Relaxed structures from a DFT study of V on Si's site at the Si core of the basal 30° Shockley partial in SiC (P63mc)

They can include metastable forms and reference structures, such as a clean host or a free molecule. Learned potentials proposed many of the starting structures, and made any amorphous part.

The defect in the perfect supercell (C448Si447V, net moment 1 μB), relaxed in r2SCAN:
896
Lattice="18.6574 -20.1532 -1.5388 18.6574 20.1532 1.5388 0 0 12.3107" pbc="T T T"
Si 17.769 -17.64 -0.003
C 17.768 -15.74 -0.001
Si 15.992 -15.117 -0.001
Si 21.326 -15.114 -0.001
C 15.992 -13.228 -0.001
C 21.324 -13.226 0
Si 14.215 -12.597 0
Si 19.546 -12.597 -0.002
Si 24.877 -12.596 -0.001
C 14.215 -10.702 0
C 19.546 -10.702 -0.001
C 24.877 -10.701 0
Si 10.662 -10.078 0
Si 15.992 -10.078 -0.001
Si 21.323 -10.078 -0.001
Si 26.654 -10.078 0
C 10.662 -8.189 0
C 15.992 -8.189 0
C 21.323 -8.189 0
C 26.653 -8.189 0
Si 7.108 -7.559 0
Si 12.439 -7.558 0
Si 17.769 -7.558 0
Si 23.099 -7.558 0
Si 28.43 -7.559 0.001
C 7.109 -5.664 0
C 12.439 -5.664 0
C 17.769 -5.663 0
C 23.099 -5.663 0
C 28.429 -5.664 0.001
Si 5.333 -5.04 0
Si 10.662 -5.04 0
Si 15.992 -5.04 0
Si 21.323 -5.04 0
Si 26.653 -5.04 0.001
Si 31.983 -5.04 0.001
C 5.333 -3.151 0
C 10.663 -3.151 0
C 15.993 -3.151 0
C 21.322 -3.151 0
C 26.652 -3.151 0.001
C 31.982 -3.151 0.002
Si 3.556 -2.522 0.001
Si 8.887 -2.52 0
Si 14.216 -2.52 0
Si 19.546 -2.52 0
Si 24.875 -2.52 0.001
Si 30.205 -2.52 0.002
C 35.444 -0.663 0.017
C 3.558 -0.626 0
C 8.888 -0.625 0
C 14.216 -0.625 0
C 19.546 -0.625 0
C 24.875 -0.625 0.001
C 30.203 -0.626 0.002
Si 5.336 -0.001 0
Si 10.664 -0.001 0
Si 15.993 -0.002 0
Si 21.322 -0.001 0
Si 26.651 -0.001 0.001
Si 31.979 -0.002 0.003
C 18.657 -18.265 1.539
Si 20.435 -17.635 1.537
C 15.102 -15.739 1.539
C 20.435 -15.74 1.536
Si 18.658 -15.116 1.537
C 13.326 -13.227 1.539
C 18.658 -13.228 1.537
C 23.989 -13.227 1.538
Si 16.881 -12.597 1.538
Si 22.212 -12.596 1.538
C 11.55 -10.702 1.539
C 16.881 -10.702 1.538
C 22.212 -10.701 1.538
Si 13.327 -10.078 1.539
Si 18.658 -10.078 1.538
Si 23.988 -10.078 1.538
C 7.997 -8.189 1.539
C 13.327 -8.189 1.539
C 18.658 -8.189 1.538
C 23.988 -8.189 1.539
C 29.318 -8.19 1.539
Si 9.774 -7.558 1.539
Si 15.104 -7.558 1.538
Si 20.434 -7.558 1.538
Si 25.765 -7.558 1.539
C 9.774 -5.664 1.539
C 15.104 -5.664 1.539
C 20.434 -5.663 1.539
C 25.764 -5.664 1.539
C 31.094 -5.664 1.54
Si 7.997 -5.04 1.539
Si 13.328 -5.04 1.539
Si 18.657 -5.04 1.539
Si 23.988 -5.04 1.539
Si 29.317 -5.04 1.54
C 7.998 -3.151 1.539
C 13.328 -3.151 1.539
C 18.658 -3.151 1.539
C 23.987 -3.151 1.539
C 29.317 -3.151 1.54
Si 6.222 -2.52 1.539
Si 11.551 -2.52 1.539
Si 16.881 -2.52 1.539
Si 22.21 -2.52 1.539
Si 27.54 -2.52 1.54
Si 32.867 -2.521 1.544
C 6.224 -0.625 1.539
C 11.552 -0.625 1.538
C 16.881 -0.625 1.539
C 22.21 -0.625 1.539
C 27.539 -0.625 1.54
Si 2.674 0 1.544
Si 8 -0.001 1.538
Si 13.328 -0.002 1.539
Si 18.658 -0.001 1.539
Si 23.987 -0.001 1.539
Si 29.315 -0.002 1.541
C 2.669 1.887 1.539
C 7.999 1.887 1.538
C 13.328 1.887 1.539
C 18.658 1.887 1.539
C 23.987 1.887 1.539
C 29.317 1.887 1.54
C 34.646 1.888 1.54
Si 4.446 2.519 1.539
Si 9.775 2.519 1.538
Si 15.105 2.518 1.539
Si 20.434 2.518 1.539
Si 25.764 2.518 1.539
Si 31.094 2.518 1.54
C 4.445 4.414 1.538
C 9.775 4.413 1.539
C 15.104 4.413 1.539
C 20.434 4.413 1.539
C 25.764 4.413 1.539
C 31.095 4.413 1.539
Si 7.998 5.037 1.538
Si 13.328 5.037 1.539
Si 18.658 5.037 1.539
Si 23.988 5.037 1.539
Si 29.318 5.037 1.539
C 7.997 6.926 1.538
C 13.327 6.925 1.539
C 18.658 6.926 1.539
C 23.988 6.926 1.539
C 29.318 6.926 1.539
Si 11.55 7.556 1.539
Si 16.881 7.556 1.539
Si 22.211 7.557 1.539
Si 27.542 7.557 1.539
C 11.55 9.451 1.539
C 16.881 9.451 1.539
C 22.211 9.451 1.539
C 27.542 9.451 1.539
Si 13.327 10.075 1.539
Si 18.657 10.075 1.539
Si 23.988 10.075 1.539
C 13.326 11.963 1.54
C 18.657 11.964 1.539
C 23.989 11.963 1.539
Si 15.103 12.593 1.54
Si 20.434 12.595 1.539
C 15.102 14.488 1.54
C 20.434 14.491 1.539
Si 18.657 15.117 1.539
C 18.656 17.02 1.54
Si 16.858 17.62 1.542
C 0.922 -0.664 1.623
C 32.853 -0.626 1.552
Si 34.627 0 1.555
Si 17.767 -17.632 3.076
C 17.768 -15.738 3.076
Si 15.991 -15.115 3.077
Si 21.323 -15.116 3.076
C 15.992 -13.227 3.077
C 21.323 -13.227 3.076
Si 14.215 -12.596 3.077
Si 19.546 -12.596 3.076
Si 24.877 -12.596 3.077
C 14.215 -10.701 3.077
C 19.546 -10.701 3.077
C 24.877 -10.702 3.077
Si 10.662 -10.078 3.078
Si 15.992 -10.078 3.077
Si 21.323 -10.078 3.077
Si 26.654 -10.078 3.078
C 10.662 -8.189 3.078
C 15.992 -8.189 3.077
C 21.323 -8.189 3.077
C 26.653 -8.189 3.078
Si 7.108 -7.559 3.078
Si 12.439 -7.558 3.077
Si 17.769 -7.558 3.077
Si 23.099 -7.558 3.078
Si 28.43 -7.559 3.078
C 7.109 -5.664 3.078
C 12.439 -5.664 3.078
C 17.769 -5.663 3.077
C 23.099 -5.663 3.078
C 28.429 -5.664 3.079
Si 5.332 -5.04 3.078
Si 10.662 -5.04 3.078
Si 15.993 -5.04 3.077
Si 21.323 -5.04 3.078
Si 26.652 -5.04 3.078
Si 31.982 -5.041 3.08
C 5.334 -3.152 3.078
C 10.663 -3.151 3.077
C 15.993 -3.151 3.078
C 21.322 -3.151 3.078
C 26.652 -3.151 3.079
C 31.98 -3.153 3.082
Si 3.557 -2.521 3.079
Si 8.887 -2.52 3.077
Si 14.216 -2.52 3.078
Si 19.546 -2.52 3.078
Si 24.875 -2.52 3.078
Si 30.203 -2.52 3.081
C 3.565 -0.626 3.082
C 8.888 -0.625 3.077
C 14.217 -0.625 3.077
C 19.546 -0.625 3.078
C 24.875 -0.625 3.078
C 30.198 -0.626 3.083
C 35.532 -0.627 3.086
Si -0.003 0 3.098
Si 5.338 -0.001 3.079
Si 10.664 -0.002 3.077
Si 15.993 -0.002 3.078
Si 21.322 -0.001 3.078
Si 26.651 -0.001 3.079
Si 31.972 -0.001 3.086
C 5.334 1.888 3.077
C 10.664 1.887 3.077
C 15.993 1.887 3.078
C 21.322 1.887 3.078
C 26.652 1.887 3.078
C 31.981 1.888 3.08
Si 7.111 2.519 3.077
Si 12.44 2.518 3.078
Si 17.77 2.518 3.078
Si 23.099 2.519 3.078
Si 28.428 2.519 3.079
Si 33.758 2.52 3.079
C 7.109 4.413 3.077
C 12.44 4.413 3.078
C 17.77 4.413 3.078
C 23.099 4.413 3.078
C 28.429 4.413 3.078
Si 5.332 5.037 3.077
Si 10.663 5.037 3.078
Si 15.993 5.037 3.078
Si 21.323 5.037 3.078
Si 26.653 5.037 3.078
Si 31.983 5.037 3.078
C 10.662 6.925 3.078
C 15.992 6.925 3.078
C 21.323 6.926 3.078
C 26.653 6.926 3.078
Si 8.885 7.557 3.077
Si 14.216 7.556 3.078
Si 19.546 7.557 3.078
Si 24.876 7.557 3.078
Si 30.207 7.557 3.078
C 8.885 9.451 3.078
C 14.215 9.451 3.078
C 19.546 9.451 3.078
C 24.877 9.451 3.078
Si 10.661 10.075 3.078
Si 15.992 10.075 3.078
Si 21.323 10.075 3.078
Si 26.654 10.075 3.078
C 15.992 11.963 3.079
C 21.323 11.964 3.078
Si 12.438 12.594 3.079
Si 17.769 12.595 3.078
Si 23.101 12.593 3.078
C 17.768 14.491 3.078
C 23.102 14.487 3.078
Si 15.988 15.108 3.082
Si 21.326 15.109 3.079
C 15.985 16.993 3.086
C 21.33 16.993 3.079
Si 19.555 17.619 3.097
C 18.656 -18.263 4.614
Si 20.434 -17.634 4.615
C 15.102 -15.739 4.616
C 20.434 -15.739 4.615
Si 18.657 -15.115 4.614
C 13.326 -13.227 4.616
C 18.658 -13.226 4.615
C 23.989 -13.227 4.615
Si 16.881 -12.596 4.616
Si 22.212 -12.596 4.615
C 11.55 -10.702 4.616
C 16.881 -10.701 4.616
C 22.212 -10.701 4.616
Si 13.327 -10.078 4.616
Si 18.658 -10.078 4.616
Si 23.988 -10.078 4.616
C 7.997 -8.189 4.617
C 13.327 -8.189 4.616
C 18.657 -8.189 4.616
C 23.988 -8.189 4.616
C 29.318 -8.19 4.617
Si 9.774 -7.558 4.616
Si 15.104 -7.558 4.616
Si 20.434 -7.558 4.616
Si 25.765 -7.558 4.617
C 9.774 -5.664 4.616
C 15.104 -5.664 4.616
C 20.434 -5.663 4.616
C 25.764 -5.664 4.617
C 31.094 -5.665 4.618
Si 7.997 -5.04 4.617
Si 13.328 -5.04 4.616
Si 18.657 -5.04 4.616
Si 23.987 -5.04 4.617
Si 29.317 -5.04 4.618
C 7.999 -3.151 4.616
C 13.328 -3.151 4.616
C 18.658 -3.151 4.617
C 23.987 -3.151 4.617
C 29.316 -3.152 4.619
Si 6.222 -2.52 4.616
Si 11.552 -2.52 4.616
Si 16.881 -2.52 4.616
Si 22.21 -2.52 4.617
Si 27.539 -2.52 4.618
Si 32.869 -2.521 4.619
C 0.888 -0.626 4.63
C 6.225 -0.625 4.617
C 11.553 -0.625 4.616
C 16.881 -0.625 4.617
C 22.21 -0.625 4.617
C 27.537 -0.625 4.619
C 32.867 -0.626 4.621
Si 2.666 -0.002 4.617
Si 8.001 -0.001 4.616
Si 13.329 -0.002 4.616
Si 18.658 -0.001 4.617
Si 23.986 -0.001 4.617
Si 29.313 -0.001 4.62
Si 34.644 -0.002 4.622
C 2.666 1.887 4.615
C 7.999 1.887 4.616
C 13.328 1.887 4.616
C 18.658 1.887 4.617
C 23.987 1.887 4.617
C 29.316 1.888 4.618
C 34.647 1.888 4.617
Si 4.444 2.518 4.615
Si 9.775 2.519 4.616
Si 15.105 2.518 4.616
Si 20.434 2.518 4.617
Si 25.764 2.519 4.617
Si 31.093 2.519 4.618
C 4.443 4.413 4.615
C 9.775 4.413 4.616
C 15.104 4.413 4.617
C 20.434 4.413 4.617
C 25.764 4.413 4.617
C 31.094 4.414 4.617
Si 7.998 5.037 4.616
Si 13.328 5.037 4.617
Si 18.658 5.037 4.617
Si 23.988 5.037 4.617
Si 29.317 5.037 4.617
C 7.997 6.926 4.616
C 13.327 6.925 4.617
C 18.658 6.926 4.617
C 23.988 6.926 4.617
C 29.318 6.926 4.617
Si 11.55 7.556 4.617
Si 16.881 7.556 4.617
Si 22.211 7.557 4.617
Si 27.541 7.557 4.617
C 11.55 9.451 4.617
C 16.881 9.451 4.617
C 22.211 9.452 4.617
C 27.542 9.452 4.617
Si 13.326 10.074 4.617
Si 18.657 10.075 4.617
Si 23.988 10.075 4.617
C 13.326 11.963 4.617
C 18.657 11.964 4.617
C 23.989 11.963 4.617
Si 15.102 12.592 4.618
Si 20.434 12.594 4.617
C 15.101 14.486 4.62
C 20.434 14.488 4.617
Si 18.656 15.108 4.621
C 18.653 16.993 4.624
Si 16.878 17.63 4.62
Si 17.767 -17.631 6.15
C 17.768 -15.737 6.152
Si 15.991 -15.115 6.154
Si 21.323 -15.116 6.154
C 15.992 -13.226 6.155
C 21.323 -13.227 6.154
Si 14.215 -12.596 6.155
Si 19.547 -12.595 6.153
Si 24.877 -12.596 6.154
C 14.215 -10.701 6.155
C 19.546 -10.701 6.154
C 24.877 -10.701 6.155
Si 10.662 -10.078 6.155
Si 15.992 -10.078 6.155
Si 21.323 -10.077 6.154
Si 26.654 -10.078 6.155
C 10.662 -8.189 6.155
C 15.992 -8.189 6.155
C 21.323 -8.189 6.155
C 26.653 -8.189 6.156
Si 7.108 -7.558 6.155
Si 12.439 -7.558 6.155
Si 17.769 -7.558 6.155
Si 23.1 -7.558 6.155
Si 28.43 -7.559 6.156
C 7.108 -5.663 6.155
C 12.439 -5.664 6.155
C 17.769 -5.663 6.155
C 23.099 -5.663 6.155
C 28.429 -5.664 6.156
Si 5.332 -5.039 6.155
Si 10.663 -5.04 6.155
Si 15.993 -5.04 6.155
Si 21.323 -5.04 6.155
Si 26.652 -5.04 6.156
Si 31.982 -5.041 6.157
C 5.332 -3.151 6.155
C 10.664 -3.151 6.155
C 15.993 -3.151 6.155
C 21.322 -3.151 6.155
C 26.651 -3.151 6.156
C 31.981 -3.152 6.158
Si 3.556 -2.519 6.155
Si 8.887 -2.52 6.155
Si 14.216 -2.52 6.155
Si 19.546 -2.52 6.155
Si 24.875 -2.52 6.156
Si 30.204 -2.52 6.157
C 3.558 -0.625 6.154
C 8.89 -0.625 6.154
C 14.216 -0.625 6.155
C 19.546 -0.625 6.155
C 24.874 -0.625 6.156
C 30.203 -0.625 6.157
C 35.535 -0.625 6.159
Si -0.003 0.001 6.155
Si 5.335 -0.001 6.154
Si 10.665 -0.001 6.155
Si 15.993 -0.002 6.155
Si 21.322 -0.001 6.156
Si 26.65 -0.001 6.157
Si 31.979 -0.001 6.158
C 5.333 1.887 6.154
C 10.664 1.887 6.155
C 15.993 1.887 6.155
C 21.322 1.887 6.156
C 26.651 1.888 6.156
C 31.981 1.888 6.156
Si 7.11 2.519 6.154
Si 12.44 2.518 6.155
Si 17.77 2.518 6.155
Si 23.099 2.519 6.156
Si 28.428 2.519 6.156
Si 33.758 2.519 6.155
C 7.109 4.413 6.155
C 12.44 4.413 6.155
C 17.77 4.413 6.155
C 23.099 4.413 6.156
C 28.429 4.413 6.156
Si 5.332 5.037 6.154
Si 10.663 5.037 6.155
Si 15.993 5.037 6.155
Si 21.323 5.037 6.156
Si 26.652 5.037 6.156
Si 31.983 5.038 6.155
C 10.662 6.926 6.155
C 15.992 6.925 6.156
C 21.323 6.926 6.156
C 26.653 6.926 6.156
Si 8.885 7.557 6.155
Si 14.216 7.556 6.156
Si 19.546 7.556 6.156
Si 24.876 7.557 6.156
Si 30.207 7.557 6.155
C 8.885 9.451 6.155
C 14.215 9.45 6.156
C 19.546 9.451 6.156
C 24.877 9.451 6.156
Si 10.661 10.075 6.155
Si 15.992 10.074 6.156
Si 21.323 10.075 6.156
Si 26.654 10.075 6.155
C 15.991 11.962 6.157
C 21.323 11.963 6.156
Si 12.437 12.594 6.156
Si 17.768 12.593 6.157
Si 23.1 12.595 6.156
C 17.767 14.486 6.158
C 23.1 14.49 6.155
Si 15.99 15.112 6.158
Si 21.323 15.113 6.156
C 15.989 17 6.159
C 21.323 17.003 6.156
Si 19.544 17.633 6.159
Si 18.655 -20.149 7.672
C 18.656 -18.261 7.686
Si 20.436 -17.633 7.692
C 15.102 -15.739 7.693
C 20.435 -15.738 7.693
Si 18.657 -15.113 7.69
C 13.326 -13.227 7.694
C 18.658 -13.225 7.692
C 23.989 -13.226 7.693
Si 16.881 -12.595 7.693
Si 22.212 -12.595 7.692
C 11.55 -10.702 7.694
C 16.881 -10.701 7.694
C 22.212 -10.701 7.693
Si 13.327 -10.078 7.694
Si 18.658 -10.078 7.693
Si 23.988 -10.078 7.693
C 7.997 -8.189 7.694
C 13.327 -8.189 7.694
C 18.658 -8.189 7.694
C 23.988 -8.189 7.694
C 29.318 -8.19 7.695
Si 9.774 -7.558 7.694
Si 15.104 -7.558 7.694
Si 20.434 -7.558 7.694
Si 25.765 -7.558 7.694
C 9.774 -5.664 7.694
C 15.104 -5.664 7.694
C 20.434 -5.663 7.694
C 25.764 -5.664 7.695
C 31.094 -5.665 7.695
Si 7.998 -5.04 7.694
Si 13.328 -5.04 7.694
Si 18.657 -5.04 7.694
Si 23.987 -5.04 7.694
Si 29.317 -5.04 7.695
C 7.999 -3.151 7.694
C 13.328 -3.151 7.694
C 18.658 -3.151 7.694
C 23.987 -3.151 7.695
C 29.316 -3.152 7.695
Si 6.223 -2.52 7.693
Si 11.552 -2.52 7.694
Si 16.881 -2.52 7.694
Si 22.21 -2.52 7.694
Si 27.539 -2.52 7.695
Si 32.87 -2.521 7.696
C 0.89 -0.623 7.681
C 6.228 -0.625 7.69
C 11.552 -0.625 7.694
C 16.881 -0.625 7.694
C 22.21 -0.625 7.695
C 27.538 -0.625 7.695
C 32.868 -0.625 7.696
Si 2.669 0 7.691
Si 8.002 -0.001 7.692
Si 13.329 -0.002 7.694
Si 18.658 -0.001 7.694
Si 23.986 -0.001 7.695
Si 29.314 -0.001 7.695
Si 34.645 -0.001 7.695
C 2.667 1.888 7.692
C 8 1.888 7.693
C 13.328 1.887 7.694
C 18.658 1.887 7.694
C 23.987 1.887 7.695
C 29.316 1.888 7.695
C 34.647 1.888 7.694
Si 4.445 2.519 7.693
Si 9.776 2.519 7.693
Si 15.105 2.518 7.694
Si 20.434 2.518 7.694
Si 25.764 2.519 7.695
Si 31.093 2.519 7.694
C 4.444 4.414 7.693
C 9.775 4.413 7.694
C 15.104 4.413 7.694
C 20.434 4.413 7.694
C 25.764 4.413 7.695
C 31.094 4.414 7.694
Si 7.998 5.037 7.693
Si 13.328 5.037 7.694
Si 18.658 5.037 7.694
Si 23.988 5.037 7.694
Si 29.317 5.037 7.694
C 7.997 6.926 7.693
C 13.327 6.925 7.694
C 18.658 6.925 7.694
C 23.988 6.926 7.694
C 29.318 6.926 7.694
Si 11.55 7.556 7.694
Si 16.881 7.556 7.694
Si 22.211 7.557 7.694
Si 27.541 7.557 7.694
C 11.55 9.451 7.694
C 16.881 9.45 7.695
C 22.211 9.451 7.695
C 27.542 9.452 7.694
Si 13.327 10.074 7.695
Si 18.658 10.074 7.695
Si 23.988 10.075 7.694
C 13.326 11.963 7.695
C 18.657 11.963 7.695
C 23.988 11.964 7.694
Si 15.103 12.594 7.695
Si 20.434 12.595 7.695
C 15.102 14.488 7.696
C 20.434 14.49 7.695
Si 18.656 15.112 7.695
C 18.655 17 7.696
Si 16.879 17.633 7.696
Si 17.764 -17.629 9.224
C 17.766 -15.732 9.224
Si 15.99 -15.113 9.23
Si 21.326 -15.113 9.23
C 15.991 -13.225 9.232
C 21.324 -13.225 9.231
Si 14.215 -12.596 9.233
Si 19.546 -12.596 9.232
Si 24.877 -12.596 9.232
C 14.215 -10.701 9.233
C 19.546 -10.701 9.232
C 24.877 -10.701 9.232
Si 10.662 -10.078 9.233
Si 15.992 -10.078 9.233
Si 21.323 -10.078 9.232
Si 26.654 -10.078 9.233
C 10.662 -8.189 9.233
C 15.992 -8.189 9.233
C 21.323 -8.189 9.233
C 26.653 -8.189 9.233
Si 7.108 -7.558 9.233
Si 12.439 -7.558 9.233
Si 17.769 -7.558 9.233
Si 23.099 -7.558 9.233
Si 28.43 -7.559 9.234
C 7.109 -5.664 9.233
C 12.439 -5.664 9.233
C 17.769 -5.663 9.233
C 23.099 -5.663 9.233
C 28.429 -5.664 9.234
Si 5.332 -5.04 9.233
Si 10.663 -5.04 9.233
Si 15.993 -5.04 9.233
Si 21.323 -5.04 9.233
Si 26.652 -5.04 9.234
Si 31.982 -5.041 9.234
C 5.334 -3.151 9.232
C 10.663 -3.151 9.233
C 15.993 -3.151 9.233
C 21.322 -3.151 9.233
C 26.652 -3.151 9.234
C 31.981 -3.152 9.234
Si 3.559 -2.518 9.231
Si 8.887 -2.52 9.233
Si 14.216 -2.52 9.233
Si 19.546 -2.52 9.233
Si 24.875 -2.52 9.234
Si 30.204 -2.52 9.234
C 3.574 -0.623 9.222
C 8.888 -0.625 9.232
C 14.216 -0.625 9.233
C 19.546 -0.625 9.233
C 24.875 -0.625 9.234
C 30.201 -0.626 9.233
C 35.535 -0.626 9.235
Si 5.343 0.001 9.227
Si 10.664 -0.001 9.233
Si 15.993 -0.002 9.233
Si 21.322 -0.001 9.233
Si 26.651 -0.001 9.234
Si 31.976 -0.001 9.232
C 5.337 1.889 9.23
C 10.664 1.887 9.233
C 15.993 1.887 9.233
C 21.322 1.887 9.233
C 26.652 1.887 9.234
C 31.98 1.888 9.232
Si 7.112 2.52 9.231
Si 12.44 2.518 9.233
Si 17.77 2.518 9.233
Si 23.099 2.519 9.233
Si 28.428 2.519 9.234
Si 33.757 2.519 9.232
C 7.11 4.414 9.232
C 12.44 4.413 9.233
C 17.77 4.413 9.233
C 23.099 4.413 9.233
C 28.429 4.413 9.233
Si 5.333 5.038 9.231
Si 10.663 5.037 9.233
Si 15.993 5.037 9.233
Si 21.323 5.037 9.233
Si 26.653 5.037 9.233
Si 31.983 5.037 9.233
C 10.662 6.926 9.233
C 15.992 6.925 9.233
C 21.323 6.926 9.233
C 26.653 6.926 9.233
Si 8.885 7.557 9.233
Si 14.216 7.556 9.233
Si 19.546 7.556 9.233
Si 24.876 7.557 9.233
Si 30.207 7.557 9.233
C 8.885 9.451 9.233
C 14.215 9.451 9.233
C 19.546 9.451 9.234
C 24.877 9.452 9.233
Si 10.661 10.075 9.233
Si 15.992 10.074 9.233
Si 21.323 10.075 9.233
Si 26.654 10.075 9.233
C 15.992 11.962 9.234
C 21.323 11.964 9.233
Si 12.437 12.594 9.234
Si 17.768 12.594 9.234
Si 23.1 12.595 9.233
C 17.767 14.488 9.234
C 23.1 14.49 9.233
Si 15.99 15.112 9.234
Si 21.323 15.114 9.233
C 15.99 17.001 9.235
C 21.323 17.004 9.233
Si 19.545 17.635 9.231
C 0.942 -0.639 10.685
C 18.666 -18.219 10.755
Si 20.444 -17.63 10.77
C 15.103 -15.74 10.77
C 20.442 -15.733 10.769
Si 18.659 -15.12 10.768
C 13.326 -13.228 10.772
C 18.658 -13.229 10.77
C 23.989 -13.227 10.771
Si 16.881 -12.597 10.771
Si 22.212 -12.596 10.771
C 11.55 -10.702 10.772
C 16.881 -10.702 10.771
C 22.212 -10.701 10.771
Si 13.327 -10.078 10.772
Si 18.658 -10.078 10.771
Si 23.988 -10.078 10.771
C 7.997 -8.189 10.772
C 13.327 -8.189 10.772
C 18.658 -8.189 10.771
C 23.988 -8.189 10.772
C 29.318 -8.19 10.772
Si 9.774 -7.558 10.772
Si 15.104 -7.558 10.772
Si 20.434 -7.558 10.772
Si 25.765 -7.558 10.772
C 9.774 -5.664 10.772
C 15.104 -5.664 10.772
C 20.434 -5.663 10.772
C 25.764 -5.664 10.773
C 31.094 -5.664 10.773
Si 7.997 -5.04 10.772
Si 13.328 -5.04 10.772
Si 18.657 -5.04 10.772
Si 23.987 -5.04 10.772
Si 29.317 -5.04 10.773
C 7.998 -3.151 10.771
C 13.328 -3.151 10.772
C 18.657 -3.151 10.772
C 23.987 -3.151 10.772
C 29.317 -3.151 10.773
Si 6.222 -2.52 10.771
Si 11.551 -2.52 10.772
Si 16.881 -2.52 10.772
Si 22.21 -2.52 10.772
Si 27.54 -2.52 10.773
Si 32.868 -2.521 10.772
C 6.224 -0.625 10.771
C 11.552 -0.625 10.772
C 16.881 -0.625 10.772
C 22.21 -0.625 10.772
C 27.539 -0.625 10.773
C 32.861 -0.626 10.768
Si 2.691 0.004 10.76
Si 8 -0.001 10.771
Si 13.328 -0.002 10.772
Si 18.658 -0.001 10.772
Si 23.987 -0.001 10.772
Si 29.315 -0.002 10.773
Si 34.638 0 10.77
C 2.674 1.891 10.768
C 7.999 1.888 10.771
C 13.328 1.887 10.772
C 18.658 1.887 10.772
C 23.987 1.887 10.772
C 29.317 1.887 10.773
C 34.645 1.887 10.771
Si 4.449 2.522 10.769
Si 9.775 2.519 10.771
Si 15.105 2.518 10.772
Si 20.434 2.518 10.772
Si 25.764 2.519 10.773
Si 31.094 2.518 10.773
C 4.446 4.416 10.77
C 9.775 4.413 10.771
C 15.104 4.413 10.772
C 20.434 4.413 10.772
C 25.764 4.413 10.772
C 31.095 4.413 10.772
Si 7.998 5.037 10.771
Si 13.328 5.037 10.772
Si 18.658 5.037 10.772
Si 23.988 5.037 10.772
Si 29.318 5.037 10.772
C 7.997 6.926 10.771
C 13.327 6.925 10.772
C 18.658 6.926 10.772
C 23.988 6.926 10.772
C 29.318 6.926 10.772
Si 11.55 7.556 10.772
Si 16.881 7.556 10.772
Si 22.211 7.557 10.772
Si 27.542 7.557 10.772
C 11.55 9.451 10.772
C 16.881 9.451 10.772
C 22.211 9.452 10.772
C 27.542 9.451 10.772
Si 13.326 10.074 10.772
Si 18.658 10.075 10.772
Si 23.988 10.075 10.772
C 13.326 11.963 10.773
C 18.657 11.964 10.773
C 23.988 11.964 10.772
Si 15.102 12.593 10.772
Si 20.434 12.595 10.772
C 15.101 14.486 10.771
C 20.434 14.49 10.772
Si 18.657 15.112 10.771
C 18.655 17 10.77
Si 16.878 17.631 10.773
C 5.334 1.888 12.31
C 10.663 1.887 12.31
C 15.993 1.887 12.311
C 21.322 1.887 12.311
C 26.652 1.887 12.311
C 31.982 1.887 12.312
Si 7.111 2.519 12.31
Si 12.44 2.518 12.311
Si 17.77 2.518 12.311
Si 23.099 2.519 12.311
Si 28.429 2.518 12.312
Si 33.759 2.518 12.311
C 7.11 4.414 12.31
C 12.439 4.413 12.311
C 17.769 4.413 12.311
C 23.099 4.413 12.311
C 28.429 4.413 12.311
Si 5.333 5.038 12.31
Si 10.663 5.037 12.311
Si 15.993 5.037 12.311
Si 21.323 5.037 12.311
Si 26.653 5.037 12.311
Si 31.984 5.037 12.311
C 10.662 6.926 12.311
C 15.992 6.925 12.311
C 21.323 6.926 12.311
C 26.653 6.926 12.311
Si 8.885 7.557 12.31
Si 14.216 7.556 12.311
Si 19.546 7.557 12.311
Si 24.877 7.557 12.311
Si 30.207 7.557 12.311
C 8.885 9.451 12.311
C 14.215 9.451 12.311
C 19.546 9.451 12.311
C 24.877 9.451 12.311
Si 10.661 10.075 12.311
Si 15.992 10.075 12.311
Si 21.323 10.075 12.311
Si 26.654 10.075 12.311
C 15.992 11.963 12.311
C 21.323 11.964 12.311
Si 12.438 12.594 12.312
Si 17.769 12.595 12.312
Si 23.1 12.594 12.311
C 17.768 14.491 12.312
C 23.101 14.489 12.311
Si 15.989 15.108 12.309
Si 21.325 15.112 12.31
C 15.986 16.993 12.307
C 21.328 17.001 12.31
Si 19.554 17.631 12.299
V 18.66 20.096 13.841
